Relaxed structures: In0.1875Al0.6875Ga0.125As/In0.375Ga0.625As on InP(001)

Each layer is strained to the substrate's lattice, and an alloy is one quasirandom cell.

A superlattice of the two layers (Al17As48Ga17In14), relaxed in r2SCAN:
96
Lattice="8.3226 0 0 0 8.3226 0 0 0 34.0154" pbc="T T T"
Al 4.179 4.209 0.709
Al 8.304 4.215 0.674
Al 4.181 8.268 0.688
In 8.3 8.258 0.663
As 2.071 4.291 2.015
As 6.25 4.18 2.097
As 2.173 8.2 2.087
As 6.148 8.308 2.169
In 2.09 2.099 3.48
Al 6.228 2.094 3.495
Al 2.093 6.229 3.524
Al 6.228 6.23 3.497
As 8.228 2.079 4.944
As 4.18 6.228 4.881
As 8.302 6.238 4.856
As 4.254 2.086 4.97
Al 4.191 4.185 6.267
Al 8.285 4.186 6.266
Al 4.192 8.291 6.268
Ga 8.285 8.29 6.267
As 2.086 4.25 7.55
As 2.078 8.233 7.577
As 6.228 4.169 7.664
As 6.237 8.313 7.69
In 2.097 2.092 9.039
Al 6.228 2.094 9.041
Ga 2.092 6.229 9.02
Al 6.231 6.229 9.03
As 8.31 6.149 10.357
As 4.177 6.25 10.425
As 4.263 2.07 10.53
As 8.222 2.176 10.46
Al 4.19 4.187 11.818
Al 8.288 4.191 11.848
Al 4.195 8.295 11.858
In 8.284 8.294 11.866
As 2.095 4.249 13.127
As 6.219 4.174 13.253
As 2.181 8.238 13.254
As 6.136 0 13.382
Al 2.115 6.206 14.619
In 2.114 2.12 14.674
Al 6.205 2.121 14.688
Al 6.211 6.212 14.66
As 0.01 6.158 15.925
As 4.154 6.221 16.035
As 8.226 2.176 16.088
As 4.255 2.092 16.199
Ga 8.311 4.227 17.448
Ga 4.174 4.216 17.485
Ga 4.175 8.26 17.476
In 8.313 8.27 17.495
As 2.076 4.253 18.81
As 6.248 4.277 18.84
As 2.195 8.223 18.923
As 6.13 8.207 18.952
In 2.121 2.114 20.332
In 6.204 2.116 20.333
Ga 2.118 6.199 20.327
Ga 6.209 6.202 20.359
As 0.009 6.237 21.659
As 0.002 2.073 21.822
As 4.155 6.131 21.779
As 4.162 2.188 21.943
In 0.004 4.198 23.31
Ga 4.16 4.198 23.324
In 0.004 8.275 23.314
In 4.16 8.284 23.318
As 2.184 4.179 24.788
As 6.141 4.18 24.785
As 2.081 8.318 24.897
As 6.245 8.317 24.893
Ga 2.115 2.118 26.195
Ga 6.21 2.119 26.195
Ga 2.115 6.216 26.186
Ga 6.21 6.216 26.186
As 0.003 2.193 27.519
As 0.002 6.141 27.472
As 4.161 2.076 27.623
As 4.162 6.248 27.576
Ga 4.16 4.193 28.945
Ga 0.003 4.199 28.953
In 0.004 8.301 28.954
Ga 4.161 8.288 28.986
As 2.097 4.247 30.315
As 6.228 4.241 30.302
As 2.173 8.232 30.431
As 6.153 8.238 30.419
In 2.123 2.115 31.849
In 6.202 2.116 31.846
Ga 2.121 6.2 31.825
Ga 6.208 6.199 31.794
As 8.307 6.133 33.13
As 0.001 2.183 33.349
As 4.186 6.217 33.258
As 4.162 2.089 33.479
